Relaxed structures: Zn0.375Cd0.625Se/Zn0.5625Cd0.4375S0.4375Se0.5625 on InP(001)

Each layer is strained to the substrate's lattice, and an alloy is one quasirandom cell.

Bulk Zn0.5625Cd0.4375S0.4375Se0.5625, strained in its (001) plane (7 Cd, 7 S, 9 Se and 9 Zn atoms), relaxed in r2SCAN+rVV10:
32
Lattice="8.3226 0 0 0 8.3226 0 0 0 11.0196" pbc="T T T"
Cd 0.095 0.027 0.721
Zn 0.039 4.126 0.683
Zn 4.098 4.192 0.742
Cd 4.047 8.283 0.823
Se 6.266 4.269 1.993
Se 2.032 4.146 2.139
Se 6.268 8.231 2.221
S 2.032 0.008 2.353
Zn 1.989 2.055 3.526
Zn 6.358 6.182 3.534
Zn 1.982 6.259 3.487
Cd 6.337 2.16 3.585
Se 4.151 6.143 4.708
S 0.027 6.241 4.83
Se 4.026 2.165 4.862
S 0.154 2.071 4.975
Zn 0.113 4.2 6.074
Zn 0.055 8.276 6.147
Zn 4.04 4.204 6.171
Cd 4.139 8.266 6.255
Se 6.263 4.155 7.286
S 6.406 0.012 7.433
S 2.049 4.292 7.428
S 1.939 8.206 7.567
Cd 2.009 2.136 8.818
Zn 2.042 6.204 8.798
Cd 6.324 2.084 8.903
Cd 6.265 6.248 8.874
Se 0.134 6.138 10.311
Se 4.02 6.157 10.269
S 0.032 2.188 10.412
Se 4.14 2.16 10.383

A superlattice of the two layers (25 Cd, 10 S, 38 Se and 23 Zn atoms), relaxed in r2SCAN:
96
Lattice="8.3226 0 0 0 8.3226 0 0 0 34.5811" pbc="T T T"
Zn 0.032 0.026 0.715
Cd 0.049 4.143 0.775
Cd 4.14 4.153 0.912
Cd 4.161 8.321 0.875
Se 6.413 0.109 2.246
Se 1.937 0.085 2.288
Se 6.295 4.041 2.401
Se 2.051 4.053 2.477
Zn 2.043 2.01 3.824
Zn 6.321 2.028 3.8
Cd 2.026 6.294 3.841
Cd 6.32 6.287 3.772
Se 4.186 1.944 5.103
Se 0.011 2.063 5.266
Se 4.191 6.336 5.306
Se 8.313 6.225 5.472
Zn 0.008 0.031 6.691
Zn 4.183 0.032 6.656
Zn 0.003 4.095 6.711
Cd 4.17 4.084 6.68
Se 2.098 0.016 8.002
Se 6.25 0.018 8.011
Se 1.972 4.156 8.158
Se 6.361 4.156 8.162
Cd 2.022 2.026 9.692
Cd 6.298 2.029 9.693
Cd 2.025 6.309 9.7
Cd 6.298 6.309 9.7
Se 4.162 2.065 11.195
Se 4.162 6.28 11.25
Se 8.318 1.947 11.366
Se 8.32 6.407 11.421
Cd 4.171 4.144 12.776
Cd 8.301 4.152 12.799
Cd 4.16 0.045 12.867
Zn 8.304 0.053 12.919
Se 1.979 0.136 14.365
Se 6.323 0.129 14.392
Se 2.086 4.055 14.361
Se 6.223 4.074 14.408
Zn 2.071 2.116 15.843
Cd 2.08 6.246 15.788
Zn 6.225 2.112 15.87
Cd 6.23 6.262 15.869
Se 4.136 2.162 17.238
Se 8.322 2.184 17.211
Se 0.026 6.172 17.397
Se 4.121 6.177 17.426
Zn 0.025 4.133 18.713
Cd 0.053 0.071 18.787
Zn 4.121 4.13 18.764
Cd 4.072 0.061 18.861
Se 6.268 4.215 20.055
Se 2.036 4.115 20.15
Se 6.254 8.248 20.311
S 2.032 0.019 20.374
Zn 1.986 6.251 21.502
Zn 1.983 2.049 21.575
Zn 6.341 6.161 21.564
Cd 6.335 2.156 21.697
Se 4.137 6.13 22.748
Se 4.007 2.16 22.93
S 0.026 6.227 22.856
S 0.164 2.059 23.045
Zn 0.103 4.197 24.123
Zn 4.023 4.203 24.225
Zn 0.049 8.251 24.2
Cd 4.138 8.248 24.301
Se 6.253 4.151 25.334
S 6.402 0.005 25.495
S 2.038 4.285 25.48
S 1.937 8.202 25.621
Zn 2.038 6.198 26.837
Cd 2.009 2.133 26.883
Cd 6.26 6.236 26.934
Cd 6.32 2.088 26.966
Se 4.009 6.137 28.314
Se 0.138 6.121 28.355
S 0.031 2.197 28.482
Se 4.136 2.169 28.459
Cd 0.111 0.012 29.776
Zn 0.043 4.135 29.782
Zn 4.085 4.201 29.846
Cd 4.032 8.263 29.878
Se 6.266 4.305 31.095
Se 6.268 8.191 31.24
Se 2.027 4.167 31.264
S 2.034 8.307 31.425
Zn 1.996 2.036 32.594
Cd 6.323 2.125 32.567
Zn 1.991 6.279 32.642
Zn 6.364 6.219 32.654
Se 4.054 2.094 33.892
Se 4.172 6.217 33.872
S 0.114 1.982 33.983
S 0.016 6.333 33.987
